Relaxed structures from a DFT study of an adatom of Ti on free-standing monolayer GaSe

They can include metastable forms and reference structures, such as a clean host or a free molecule. Learned potentials proposed many of the starting structures, and made any amorphous part.

A slab (Ga72Se72Ti, charge +2, net moment 2 μB), relaxed in HSE06:
145
Lattice="22.6561 0 0 -11.328 19.6207 0 0 0 21" pbc="T T F"
Se 0 2.247 7.383
Se -9.382 18.497 7.384
Se 9.382 18.497 7.384
Se 3.797 2.192 7.456
Se 7.563 2.182 7.481
Se 11.328 2.18 7.484
Se 15.093 2.182 7.48
Se 18.859 2.192 7.455
Se -1.895 5.47 7.475
Se 1.896 5.469 7.476
Se 5.671 5.458 7.48
Se 9.443 5.452 7.482
Se 13.213 5.452 7.482
Se 16.985 5.459 7.479
Se -3.777 8.725 7.487
Se 0 8.728 7.484
Se 3.778 8.725 7.488
Se 7.552 8.72 7.484
Se 11.328 8.717 7.481
Se 15.104 8.72 7.483
Se -5.661 11.987 7.487
Se -1.887 11.991 7.49
Se 1.888 11.991 7.491
Se 5.661 11.987 7.488
Se 9.436 11.98 7.48
Se 13.22 11.98 7.479
Se -7.538 15.244 7.475
Se 7.539 15.245 7.477
Se 11.328 15.236 7.455
Se -3.77 15.257 7.485
Se 0 15.26 7.491
Se 3.77 15.257 7.486
Se -5.644 18.528 7.476
Se -1.883 18.53 7.488
Se 1.884 18.53 7.489
Se 5.644 18.528 7.477
Ga 0 0 8.299
Ga 3.799 0.009 8.571
Ga 7.573 0.008 8.638
Ga 11.328 0.005 8.645
Ga 15.083 0.009 8.638
Ga 18.858 0.009 8.571
Ga 1.907 3.285 8.569
Ga 5.694 3.288 8.626
Ga 9.451 3.279 8.64
Ga 13.205 3.279 8.64
Ga 16.962 3.288 8.625
Ga 20.749 3.286 8.568
Ga 7.565 6.546 8.64
Ga 11.328 6.54 8.64
Ga 15.091 6.545 8.639
Ga 0 6.557 8.627
Ga 3.794 6.554 8.637
Ga 18.862 6.554 8.637
Ga -1.89 9.815 8.644
Ga 1.89 9.815 8.644
Ga 5.669 9.808 8.644
Ga 9.442 9.796 8.639
Ga 13.214 9.796 8.639
Ga 16.988 9.808 8.643
Ga 11.328 13.045 8.624
Ga -3.773 13.077 8.644
Ga 0 13.081 8.647
Ga 3.773 13.077 8.645
Ga 7.549 13.058 8.638
Ga 15.107 13.058 8.636
Ga -5.649 16.342 8.627
Ga 5.65 16.342 8.629
Ga 9.437 16.327 8.57
Ga 13.22 16.326 8.568
Ga -1.883 16.35 8.645
Ga 1.883 16.35 8.645
Ga 0 0.001 10.719
Ga 3.883 0.078 11.034
Ga 18.773 0.078 11.035
Ga 2.01 3.325 11.033
Ga 20.645 3.326 11.031
Ga 9.454 16.218 11.034
Ga 13.203 16.216 11.031
Ga 7.578 0.013 11.096
Ga 11.328 0.006 11.103
Ga 15.078 0.013 11.097
Ga 5.728 3.307 11.086
Ga 9.456 3.281 11.098
Ga 13.199 3.281 11.098
Ga 16.928 3.307 11.085
Ga 7.57 6.549 11.098
Ga 11.328 6.54 11.098
Ga 15.086 6.549 11.097
Ga 0 6.552 11.081
Ga 3.8 6.557 11.096
Ga 18.856 6.558 11.095
Ga -1.889 9.813 11.101
Ga 1.889 9.813 11.102
Ga 5.67 9.807 11.103
Ga 9.441 9.79 11.097
Ga 13.215 9.79 11.097
Ga 16.987 9.807 11.102
Ga 11.328 13.006 11.085
Ga -3.774 13.078 11.101
Ga 0 13.081 11.104
Ga 3.775 13.078 11.102
Ga 7.55 13.051 11.096
Ga 15.107 13.051 11.095
Ga -5.654 16.345 11.082
Ga 5.654 16.345 11.083
Ga -1.885 16.351 11.102
Ga 1.885 16.351 11.102
Se -0.001 2.114 12.091
Se -9.501 18.563 12.091
Se 9.502 18.566 12.094
Se 3.806 2.198 12.247
Se 18.85 2.199 12.246
Se -1.888 5.438 12.24
Se 1.888 5.437 12.241
Se 11.329 15.225 12.245
Se -7.563 15.267 12.241
Se 7.564 15.267 12.242
Se -5.676 18.537 12.242
Se 5.676 18.538 12.243
Se 7.565 2.185 12.26
Se 11.328 2.182 12.262
Se 15.091 2.186 12.26
Se 5.675 5.459 12.26
Se 9.444 5.452 12.26
Se 13.212 5.452 12.26
Se 16.981 5.459 12.259
Se -3.777 8.72 12.261
Se 0 8.71 12.256
Se 3.776 8.719 12.261
Se 7.554 8.719 12.262
Se 11.328 8.716 12.26
Se 15.102 8.719 12.261
Se -5.665 11.991 12.261
Se -1.889 11.99 12.261
Se 1.889 11.99 12.261
Se 5.666 11.991 12.262
Se 9.438 11.977 12.259
Se 13.218 11.976 12.258
Se -3.786 15.266 12.256
Se 0 15.262 12.261
Se 3.786 15.266 12.257
Se -1.889 18.532 12.262
Se 1.889 18.532 12.262
Ti 0.005 0.005 13.617

A slab (Ga72Se72Ti, charge +1, net moment 1 μB), relaxed in HSE06:
145
Lattice="22.6561 0 0 -11.328 19.6207 0 0 0 21" pbc="T T F"
Se -9.394 18.496 7.746
Se 0.015 2.18 7.841
Se 3.78 2.183 7.844
Se 7.563 2.175 7.824
Se 11.345 2.172 7.841
Se 5.676 5.443 7.809
Se 9.453 5.439 7.822
Se 13.228 5.434 7.846
Se -3.776 8.71 7.837
Se -0.004 8.713 7.836
Se 3.774 8.721 7.801
Se 7.558 8.709 7.811
Se 11.337 8.702 7.822
Se 15.111 8.696 7.841
Se -5.666 11.979 7.826
Se -1.893 11.982 7.83
Se 1.882 11.985 7.825
Se 5.655 11.98 7.802
Se 9.445 11.971 7.81
Se 13.217 11.971 7.825
Se -7.551 15.243 7.82
Se 11.318 15.244 7.849
Se -3.777 15.253 7.823
Se -0.002 15.256 7.831
Se 3.773 15.255 7.837
Se -5.654 18.526 7.819
Se -1.886 18.525 7.826
Se 1.889 18.522 7.837
Se 15.124 2.169 7.866
Se -1.885 5.433 7.887
Se 17.003 5.425 7.866
Se 1.891 5.45 7.862
Se 7.548 15.247 7.867
Se 5.673 18.523 7.889
Se 9.444 18.508 7.85
Se 18.927 2.142 7.972
Ga -11.249 19.574 8.925
Ga -1.821 3.269 9.044
Ga 1.897 3.267 8.986
Ga 5.686 3.275 8.979
Ga 9.448 3.265 8.982
Ga 13.219 3.264 9.005
Ga 17.006 3.253 9.001
Ga 7.563 6.532 8.969
Ga 11.331 6.53 8.985
Ga 15.103 6.528 9.005
Ga -3.782 6.55 9.008
Ga 0.009 6.553 9.009
Ga 3.809 6.555 8.966
Ga -1.89 9.809 8.99
Ga 1.894 9.806 8.976
Ga 5.667 9.8 8.958
Ga 9.445 9.792 8.969
Ga 13.216 9.793 8.982
Ga 16.99 9.807 8.988
Ga 7.548 13.032 8.967
Ga 11.327 13.047 8.981
Ga -3.781 13.075 8.981
Ga -0.005 13.075 8.982
Ga 3.775 13.064 8.976
Ga 15.102 13.066 8.98
Ga -9.43 16.343 8.961
Ga -5.664 16.342 8.973
Ga -1.893 16.345 8.981
Ga 1.881 16.339 8.991
Ga 5.649 16.324 9.012
Ga 9.441 16.334 8.996
Ga 7.578 19.549 9.049
Ga -7.547 19.602 8.959
Ga -3.771 19.617 8.979
Ga -0.005 19.611 8.988
Ga 3.757 19.607 9.008
Ga 22.614 0.021 11.381
Ga 5.7 3.281 11.435
Ga 9.446 3.268 11.439
Ga 7.566 6.534 11.426
Ga 11.325 6.533 11.442
Ga 3.83 6.588 11.417
Ga -1.894 9.822 11.448
Ga 1.896 9.815 11.434
Ga 5.667 9.799 11.416
Ga 9.445 9.788 11.427
Ga 13.213 9.794 11.44
Ga 16.979 9.828 11.444
Ga 7.529 12.994 11.418
Ga 11.328 13.032 11.437
Ga -3.788 13.082 11.438
Ga -0.011 13.077 11.438
Ga 3.768 13.056 11.434
Ga 15.093 13.079 11.436
Ga -5.674 16.348 11.429
Ga -1.904 16.346 11.438
Ga 1.866 16.336 11.448
Ga 13.211 16.354 11.419
Ga -7.564 19.609 11.418
Ga -3.787 19.618 11.435
Ga -0.03 19.61 11.444
Ga 2.004 3.346 11.451
Ga 13.2 3.271 11.465
Ga 16.872 3.33 11.455
Ga -1.811 3.404 11.502
Ga 15.087 6.541 11.465
Ga -3.804 6.595 11.458
Ga 0.018 6.583 11.464
Ga 9.421 16.202 11.461
Ga 5.627 16.3 11.467
Ga 7.465 19.47 11.506
Ga 3.705 19.603 11.458
Se 18.961 2.124 12.649
Se 3.814 2.17 12.594
Se 7.563 2.175 12.596
Se 11.324 2.168 12.606
Se 15.095 2.162 12.645
Se 9.443 5.444 12.595
Se 13.209 5.445 12.617
Se 1.953 5.522 12.583
Se 5.68 5.456 12.589
Se 16.995 5.453 12.645
Se -1.921 5.552 12.64
Se 0.005 8.748 12.61
Se 3.79 8.737 12.592
Se 7.553 8.711 12.577
Se 11.328 8.708 12.595
Se 15.104 8.717 12.606
Se -3.794 8.755 12.615
Se -5.678 12.002 12.598
Se -1.899 11.997 12.597
Se 1.878 11.986 12.591
Se 5.647 11.954 12.593
Se 9.435 11.96 12.591
Se 13.218 11.97 12.597
Se 3.745 15.228 12.611
Se 7.51 15.151 12.586
Se 11.348 15.22 12.597
Se -7.569 15.265 12.582
Se -3.792 15.261 12.591
Se -0.02 15.253 12.598
Se -9.473 18.542 12.569
Se -5.683 18.53 12.582
Se -1.913 18.524 12.598
Se 1.839 18.515 12.616
Se 5.547 18.495 12.642
Se 0.104 2.672 12.955
Se 9.047 18.178 12.969
Ti 21.163 0.849 13.254

A slab (Ga72Se72Ti, charge +1, net moment 3 μB), relaxed in HSE06:
145
Lattice="22.6561 0 0 -11.328 19.6207 0 0 0 21" pbc="T T F"
Se -0.001 2.22 7.292
Se -1.893 5.458 7.345
Se 1.892 5.458 7.345
Se -3.778 8.72 7.349
Se -0.001 8.723 7.347
Se 3.776 8.72 7.35
Se -5.66 11.983 7.345
Se -1.887 11.99 7.347
Se 1.886 11.99 7.347
Se 5.659 11.983 7.345
Se -7.519 15.241 7.292
Se 7.518 15.242 7.292
Se 11.327 15.236 7.287
Se -3.768 15.261 7.345
Se -0.001 15.262 7.35
Se 3.766 15.261 7.345
Se -9.419 18.544 7.288
Se 9.418 18.544 7.288
Se 3.783 2.183 7.353
Se 7.555 2.183 7.357
Se 11.327 2.182 7.357
Se 15.1 2.183 7.357
Se 18.872 2.183 7.353
Se 9.441 5.45 7.357
Se 13.214 5.45 7.357
Se 5.667 5.451 7.354
Se 16.988 5.451 7.354
Se 7.553 8.718 7.354
Se 11.327 8.717 7.357
Se 15.102 8.718 7.354
Se 9.441 11.983 7.353
Se 13.214 11.983 7.353
Se -5.658 18.537 7.353
Se -1.887 18.534 7.354
Se 1.886 18.534 7.354
Se 5.657 18.537 7.353
Ga -0.001 0.024 8.379
Ga -9.42 16.339 8.378
Ga 9.419 16.339 8.379
Ga 3.778 0.002 8.486
Ga 7.562 0.006 8.509
Ga 11.327 0.004 8.509
Ga 15.093 0.006 8.509
Ga 18.877 0.002 8.485
Ga -1.889 3.28 8.484
Ga 1.888 3.28 8.483
Ga 5.674 3.277 8.509
Ga 9.443 3.273 8.513
Ga 13.211 3.273 8.513
Ga 16.981 3.277 8.509
Ga -0.001 6.546 8.498
Ga 3.78 6.544 8.504
Ga 7.555 6.539 8.509
Ga 11.327 6.536 8.513
Ga 15.1 6.539 8.509
Ga 18.875 6.544 8.504
Ga -1.888 9.811 8.502
Ga 1.887 9.811 8.502
Ga 5.663 9.805 8.504
Ga 9.439 9.799 8.509
Ga 13.216 9.799 8.509
Ga 16.992 9.805 8.504
Ga -7.545 13.076 8.483
Ga -3.772 13.078 8.498
Ga -0.001 13.081 8.502
Ga 3.771 13.078 8.498
Ga 7.543 13.076 8.484
Ga 11.328 13.078 8.485
Ga -5.656 16.347 8.483
Ga 5.655 16.347 8.483
Ga -1.883 16.353 8.504
Ga 1.882 16.353 8.504
Ga -0.001 0.06 10.826
Ga -9.389 16.321 10.825
Ga 9.388 16.321 10.826
Ga -1.893 3.284 10.942
Ga 1.892 3.284 10.942
Ga -7.543 13.07 10.942
Ga 7.542 13.07 10.942
Ga -5.651 16.348 10.941
Ga 5.649 16.349 10.941
Ga 3.848 0.043 10.955
Ga 7.571 0.008 10.966
Ga 11.327 0.004 10.966
Ga 15.084 0.008 10.967
Ga 18.806 0.043 10.954
Ga 5.68 3.284 10.966
Ga 9.445 3.273 10.97
Ga 13.21 3.273 10.97
Ga 16.975 3.284 10.967
Ga -3.781 6.545 10.961
Ga -0.001 6.546 10.954
Ga 3.78 6.545 10.96
Ga 7.555 6.539 10.966
Ga 11.327 6.535 10.97
Ga 15.1 6.539 10.966
Ga -5.663 9.805 10.96
Ga -1.888 9.811 10.959
Ga 1.887 9.811 10.959
Ga 5.662 9.805 10.961
Ga 9.436 9.79 10.966
Ga 13.219 9.79 10.966
Ga 11.328 12.996 10.954
Ga -3.772 13.078 10.954
Ga -0.001 13.081 10.959
Ga 3.771 13.078 10.954
Ga -1.883 16.353 10.96
Ga 1.882 16.353 10.961
Se 11.328 15.315 12.002
Se -9.488 18.503 12.002
Se 9.487 18.504 12.003
Se -0.001 2.166 12.082
Se 3.773 2.192 12.118
Se 7.554 2.182 12.126
Se 11.327 2.18 12.127
Se 15.101 2.182 12.126
Se 18.882 2.192 12.118
Se -1.887 5.448 12.109
Se 1.886 5.448 12.109
Se 5.664 5.455 12.124
Se 9.439 5.451 12.126
Se 13.216 5.451 12.126
Se 16.991 5.455 12.124
Se -3.775 8.722 12.117
Se -0.001 8.72 12.114
Se 3.774 8.722 12.117
Se 7.548 8.719 12.124
Se 11.327 8.718 12.126
Se 15.107 8.719 12.124
Se -5.666 11.993 12.109
Se -1.889 11.991 12.114
Se 1.888 11.991 12.114
Se 5.665 11.993 12.109
Se 9.428 11.987 12.118
Se 13.227 11.987 12.118
Se -7.565 15.268 12.082
Se -3.78 15.261 12.109
Se -0.001 15.259 12.117
Se 3.779 15.261 12.109
Se 7.563 15.268 12.082
Se -5.655 18.523 12.118
Se -1.885 18.529 12.124
Se 1.884 18.529 12.124
Se 5.654 18.523 12.118
Ti 11.328 17.44 13.713

A slab (Ga72Se72Ti), relaxed in HSE06:
145
Lattice="22.6561 0 0 -11.328 19.6207 0 0 0 21" pbc="T T F"
Se 0 2.208 7.347
Se 18.88 2.208 7.348
Se -9.387 18.479 7.33
Se 5.612 18.479 7.33
Se 3.78 2.179 7.417
Se 7.554 2.18 7.423
Se 11.326 2.18 7.423
Se 15.1 2.179 7.417
Se -1.888 5.463 7.417
Se 1.897 5.459 7.438
Se 5.671 5.457 7.435
Se 9.44 5.459 7.44
Se 13.21 5.457 7.435
Se 16.983 5.458 7.438
Se -3.781 8.724 7.434
Se 0.005 8.724 7.434
Se -5.675 11.987 7.449
Se -1.888 11.983 7.438
Se 1.899 11.987 7.449
Se -7.561 15.244 7.445
Se -3.776 15.247 7.428
Se 0.001 15.247 7.428
Se 3.786 15.244 7.445
Se -5.648 18.517 7.414
Se -1.888 18.523 7.415
Se 1.872 18.517 7.414
Se 9.44 18.517 7.43
Se 3.789 8.73 7.451
Se 7.559 8.735 7.465
Se 11.322 8.735 7.465
Se 15.092 8.73 7.451
Se 5.688 12.016 7.476
Se 9.44 12.013 7.484
Se 13.193 12.016 7.476
Se 7.638 15.328 7.667
Se 11.243 15.328 7.667
Ga 0.074 0.003 8.459
Ga 18.807 0.003 8.459
Ga 1.871 3.255 8.534
Ga 17.01 3.255 8.534
Ga 20.768 3.265 8.531
Ga -7.556 19.596 8.539
Ga 3.78 19.596 8.54
Ga 5.668 3.271 8.575
Ga 9.44 3.271 8.58
Ga 13.212 3.271 8.575
Ga -3.777 6.546 8.578
Ga 0.001 6.546 8.578
Ga 3.789 6.547 8.593
Ga 7.555 6.547 8.599
Ga 11.325 6.547 8.599
Ga 15.092 6.547 8.594
Ga -1.888 9.806 8.589
Ga 1.893 9.81 8.598
Ga 5.672 9.828 8.616
Ga 9.44 9.832 8.629
Ga 13.208 9.828 8.616
Ga 16.988 9.81 8.598
Ga -3.778 13.073 8.591
Ga 0.002 13.073 8.591
Ga 3.781 13.08 8.618
Ga 15.099 13.08 8.618
Ga -5.666 16.339 8.579
Ga -1.888 16.344 8.575
Ga 1.89 16.339 8.579
Ga -9.413 16.369 8.628
Ga 5.637 16.369 8.628
Ga -3.771 19.613 8.571
Ga -0.005 19.613 8.571
Ga 7.568 13.083 8.678
Ga 11.313 13.084 8.678
Ga 9.44 16.539 8.919
Ga 7.6 19.456 10.888
Ga 11.28 19.456 10.888
Ga 1.928 3.24 10.997
Ga 16.953 3.24 10.998
Ga -1.888 3.32 10.995
Ga 5.67 3.265 11.031
Ga 9.44 3.267 11.036
Ga 13.211 3.265 11.031
Ga 0.006 6.54 11.033
Ga 3.781 6.529 11.049
Ga 15.1 6.528 11.049
Ga 18.874 6.54 11.033
Ga -1.888 9.799 11.046
Ga -3.774 13.071 11.047
Ga -0.001 13.071 11.047
Ga -5.657 16.338 11.037
Ga -1.888 16.344 11.031
Ga 1.881 16.338 11.037
Ga -7.564 19.585 10.997
Ga -3.773 19.611 11.025
Ga -0.003 19.611 11.025
Ga 3.788 19.585 10.997
Ga 7.553 6.538 11.055
Ga 11.327 6.538 11.055
Ga 1.889 9.804 11.053
Ga 5.661 9.81 11.073
Ga 9.44 9.822 11.088
Ga 13.219 9.81 11.073
Ga 16.992 9.804 11.054
Ga -7.55 13.076 11.075
Ga 3.774 13.076 11.075
Ga 7.555 13.071 11.122
Ga 11.326 13.071 11.122
Ga -9.409 16.352 11.083
Ga 5.633 16.352 11.083
Ga 9.44 16.621 11.484
Se 15.106 2.15 12.167
Se -0.051 2.184 12.213
Se 3.775 2.15 12.167
Se 7.551 2.17 12.184
Se 11.329 2.17 12.184
Se 18.932 2.183 12.213
Se 1.879 5.409 12.176
Se 5.663 5.435 12.2
Se 9.44 5.44 12.202
Se 13.217 5.434 12.201
Se 17.001 5.408 12.177
Se -1.888 5.459 12.186
Se -3.777 8.706 12.201
Se 0.001 8.706 12.201
Se 3.767 8.7 12.21
Se 7.548 8.709 12.22
Se 11.332 8.709 12.22
Se 15.113 8.7 12.21
Se -5.653 11.979 12.211
Se -1.888 11.977 12.199
Se 1.878 11.979 12.211
Se 5.644 11.974 12.247
Se 13.236 11.974 12.247
Se -7.519 15.256 12.225
Se -3.767 15.255 12.191
Se -0.008 15.255 12.191
Se 3.743 15.256 12.225
Se -5.663 18.529 12.169
Se -1.888 18.525 12.183
Se 1.887 18.529 12.169
Se -9.444 18.556 12.174
Se 5.668 18.556 12.174
Se 9.44 11.977 12.282
Se 7.489 15.244 12.26
Se 11.391 15.244 12.26
Ti 20.769 0.288 12.583
Se 9.439 17.868 13.67

A slab (Ga72Se72Ti, net moment 4 μB), relaxed in HSE06:
145
Lattice="22.6561 0 0 -11.328 19.6207 0 0 0 21" pbc="T T F"
Se 0 2.197 7.394
Se 3.784 2.185 7.362
Se 7.553 2.18 7.373
Se 11.328 2.18 7.367
Se 15.103 2.18 7.373
Se 18.872 2.185 7.361
Se -1.887 5.462 7.372
Se 1.887 5.461 7.373
Se 5.664 5.451 7.373
Se 9.441 5.451 7.367
Se 13.215 5.451 7.367
Se 16.992 5.451 7.373
Se -3.775 8.723 7.371
Se 0 8.725 7.375
Se 3.775 8.723 7.371
Se 7.551 8.721 7.368
Se 11.328 8.72 7.367
Se 15.105 8.721 7.367
Se -5.662 11.99 7.371
Se -1.886 11.991 7.373
Se 1.887 11.991 7.373
Se 5.662 11.99 7.371
Se 9.44 11.99 7.373
Se 13.216 11.99 7.373
Se -7.541 15.256 7.371
Se -3.772 15.258 7.374
Se 0 15.259 7.373
Se 3.772 15.258 7.374
Se 7.542 15.256 7.372
Se 11.328 15.251 7.362
Se -9.425 18.522 7.395
Se -5.655 18.524 7.371
Se -1.887 18.529 7.371
Se 1.887 18.529 7.371
Se 5.655 18.524 7.371
Se 9.426 18.522 7.394
Ga 0 0 8.476
Ga 3.801 0.012 8.524
Ga 7.558 0.001 8.525
Ga 11.328 0.001 8.522
Ga 15.098 0.001 8.525
Ga 18.856 0.012 8.523
Ga 1.91 3.285 8.525
Ga 5.667 3.272 8.527
Ga 9.443 3.272 8.521
Ga 13.213 3.272 8.521
Ga 16.989 3.272 8.527
Ga 20.746 3.285 8.524
Ga -3.78 6.545 8.525
Ga 0 6.549 8.524
Ga 3.78 6.545 8.526
Ga 7.555 6.543 8.522
Ga 11.328 6.54 8.52
Ga 15.101 6.543 8.521
Ga -5.664 9.81 8.522
Ga -1.888 9.813 8.526
Ga 1.888 9.814 8.526
Ga 5.664 9.81 8.523
Ga 9.44 9.807 8.521
Ga 13.216 9.807 8.521
Ga -7.549 13.075 8.525
Ga -3.773 13.079 8.526
Ga 0 13.081 8.528
Ga 3.773 13.079 8.526
Ga 7.55 13.075 8.526
Ga 11.328 13.077 8.528
Ga -5.657 16.347 8.524
Ga -1.885 16.349 8.526
Ga 1.885 16.349 8.526
Ga 5.657 16.347 8.524
Ga 9.438 16.324 8.525
Ga 13.218 16.323 8.524
Ga 0 0 10.92
Ga 3.826 0.036 10.982
Ga 7.568 0.001 10.982
Ga 11.328 0.001 10.98
Ga 15.089 0.001 10.982
Ga 18.831 0.036 10.983
Ga 1.942 3.293 10.985
Ga 5.686 3.283 10.989
Ga 9.448 3.272 10.978
Ga 13.208 3.273 10.978
Ga 16.97 3.283 10.988
Ga 20.714 3.294 10.984
Ga 0 6.543 10.981
Ga 7.557 6.546 10.979
Ga 11.328 6.541 10.977
Ga 15.098 6.546 10.978
Ga -3.785 6.553 10.982
Ga 3.784 6.553 10.983
Ga -5.664 9.81 10.98
Ga -1.89 9.813 10.983
Ga 1.89 9.813 10.983
Ga 5.664 9.81 10.98
Ga 9.438 9.803 10.979
Ga 13.218 9.803 10.979
Ga -7.545 13.067 10.982
Ga -3.774 13.078 10.983
Ga 0 13.081 10.985
Ga 3.775 13.078 10.983
Ga 7.545 13.067 10.983
Ga 11.328 13.056 10.989
Ga -5.661 16.349 10.981
Ga 5.661 16.35 10.981
Ga 9.447 16.292 10.985
Ga 13.21 16.29 10.983
Ga -1.885 16.351 10.983
Ga 1.885 16.351 10.983
Se -0.001 2.228 12.14
Se 7.565 2.18 12.136
Se 11.328 2.18 12.135
Se 15.091 2.18 12.136
Se -1.898 5.465 12.14
Se 1.897 5.464 12.14
Se 5.67 5.461 12.137
Se 9.442 5.452 12.133
Se 13.214 5.452 12.132
Se 16.986 5.462 12.136
Se -3.779 8.727 12.139
Se 0 8.721 12.136
Se 3.778 8.727 12.139
Se 7.551 8.721 12.136
Se 11.328 8.718 12.133
Se 15.105 8.721 12.135
Se -5.66 11.985 12.139
Se -1.887 11.991 12.139
Se 1.887 11.991 12.139
Se 5.66 11.985 12.139
Se 9.433 11.98 12.136
Se 13.223 11.98 12.136
Se -7.544 15.245 12.14
Se 7.544 15.246 12.14
Se -3.775 15.26 12.135
Se 0 15.259 12.139
Se 3.775 15.26 12.135
Se -9.397 18.506 12.135
Se -5.647 18.532 12.139
Se -1.881 18.53 12.139
Se 1.881 18.53 12.139
Se 5.647 18.532 12.139
Se 9.398 18.508 12.138
Se 3.8 2.194 12.16
Se 18.856 2.194 12.159
Se 11.328 15.233 12.161
Ti -11.325 19.617 13.639

A slab (Ga72Se72Ti, charge -1, net moment 1 μB), relaxed in HSE06:
145
Lattice="22.6561 0 0 -11.328 19.6207 0 0 0 21" pbc="T T F"
Se -9.374 18.482 7.15
Se 5.599 18.482 7.15
Se 0.013 2.187 7.193
Se 3.786 2.187 7.246
Se 7.557 2.193 7.245
Se 11.324 2.193 7.245
Se 15.095 2.187 7.246
Se 18.868 2.187 7.193
Se -1.888 5.45 7.24
Se -3.772 15.241 7.249
Se -0.003 15.241 7.249
Se -5.637 18.517 7.228
Se -1.888 18.523 7.225
Se 1.861 18.517 7.228
Se 9.44 18.558 7.213
Se 1.901 5.45 7.276
Se 5.674 5.473 7.271
Se 9.44 5.48 7.274
Se 13.206 5.473 7.271
Se 16.979 5.45 7.276
Se -3.781 8.712 7.267
Se 0.005 8.712 7.267
Se 3.792 8.735 7.29
Se 15.088 8.735 7.291
Se 7.562 8.759 7.307
Se 11.319 8.759 7.307
Se -5.672 11.981 7.277
Se -1.888 11.972 7.264
Se 1.896 11.981 7.277
Se 5.69 12.031 7.312
Se 9.44 12.045 7.325
Se 13.191 12.031 7.313
Se -7.552 15.244 7.267
Se 3.776 15.244 7.267
Se 7.63 15.354 7.476
Se 11.251 15.354 7.476
Ga -11.258 19.594 8.325
Ga 7.482 19.594 8.325
Ga 7.561 -0.002 8.383
Ga 11.319 -0.002 8.383
Ga 1.868 3.243 8.382
Ga 17.012 3.243 8.382
Ga 20.768 3.243 8.355
Ga 5.668 3.279 8.402
Ga 9.44 3.286 8.404
Ga 13.213 3.279 8.402
Ga -0.004 6.528 8.41
Ga 3.784 6.55 8.431
Ga 15.097 6.55 8.431
Ga 18.884 6.528 8.41
Ga 7.555 6.57 8.434
Ga 11.326 6.57 8.435
Ga -1.888 9.794 8.418
Ga 1.889 9.806 8.43
Ga 16.992 9.806 8.43
Ga -7.553 13.086 8.446
Ga -3.776 13.068 8.414
Ga 0.001 13.068 8.414
Ga 3.777 13.086 8.446
Ga -5.663 16.339 8.398
Ga -1.888 16.344 8.39
Ga 1.887 16.339 8.398
Ga -7.551 19.595 8.357
Ga 3.775 19.595 8.357
Ga 5.671 9.851 8.455
Ga 9.44 9.872 8.469
Ga 13.209 9.851 8.455
Ga 7.566 13.133 8.518
Ga 11.314 13.133 8.518
Ga -9.408 16.377 8.462
Ga 5.632 16.377 8.462
Ga 9.44 16.587 8.763
Ga 1.896 3.197 10.844
Ga 16.984 3.197 10.844
Ga 20.768 3.249 10.812
Ga -1.888 16.344 10.846
Ga 7.524 19.271 10.761
Ga 11.357 19.271 10.761
Ga -7.521 19.585 10.813
Ga -3.758 19.618 10.836
Ga -0.017 19.617 10.836
Ga 3.745 19.585 10.813
Ga 5.669 3.276 10.857
Ga 9.44 3.284 10.86
Ga 13.212 3.276 10.857
Ga -0.004 6.51 10.866
Ga 3.772 6.527 10.886
Ga 15.109 6.527 10.886
Ga 18.884 6.51 10.866
Ga 7.553 6.567 10.89
Ga 11.328 6.567 10.89
Ga -1.888 9.783 10.875
Ga 1.882 9.796 10.885
Ga 5.664 9.847 10.913
Ga 13.217 9.847 10.913
Ga 16.998 9.796 10.885
Ga 9.44 9.883 10.927
Ga -7.543 13.078 10.904
Ga -3.772 13.064 10.87
Ga -0.004 13.063 10.87
Ga 3.768 13.078 10.904
Ga -9.401 16.34 10.924
Ga -5.648 16.337 10.855
Ga 1.873 16.337 10.855
Ga 5.625 16.34 10.924
Ga 7.564 13.188 10.965
Ga 11.317 13.188 10.965
Ga 9.44 17.142 11.295
Se -0.062 2.077 11.964
Se 3.791 2.15 11.99
Se 15.089 2.15 11.99
Se 18.942 2.077 11.964
Se 7.557 2.178 12
Se 11.324 2.178 12
Se -1.888 5.412 12.007
Se 1.876 5.391 12.007
Se 5.669 5.447 12.029
Se 13.212 5.447 12.03
Se 17.005 5.391 12.007
Se 9.44 5.457 12.029
Se -3.773 8.687 12.027
Se -0.003 8.687 12.027
Se 3.769 8.708 12.039
Se 15.112 8.708 12.039
Se -5.645 11.97 12.036
Se -1.888 11.966 12.022
Se 1.87 11.97 12.036
Se -3.758 15.25 12.008
Se -0.017 15.25 12.008
Se -9.323 18.534 12.037
Se -5.622 18.529 11.986
Se -1.888 18.527 11.999
Se 1.847 18.529 11.986
Se 5.547 18.534 12.037
Se 7.552 8.74 12.052
Se 11.328 8.74 12.052
Se 5.654 12.015 12.072
Se 9.44 12.041 12.107
Se 13.227 12.015 12.072
Se -7.491 15.248 12.051
Se 3.716 15.248 12.051
Se 7.536 15.365 12.052
Se 11.344 15.365 12.052
Ti 20.768 0.029 12.461
Se 9.441 17.823 13.85
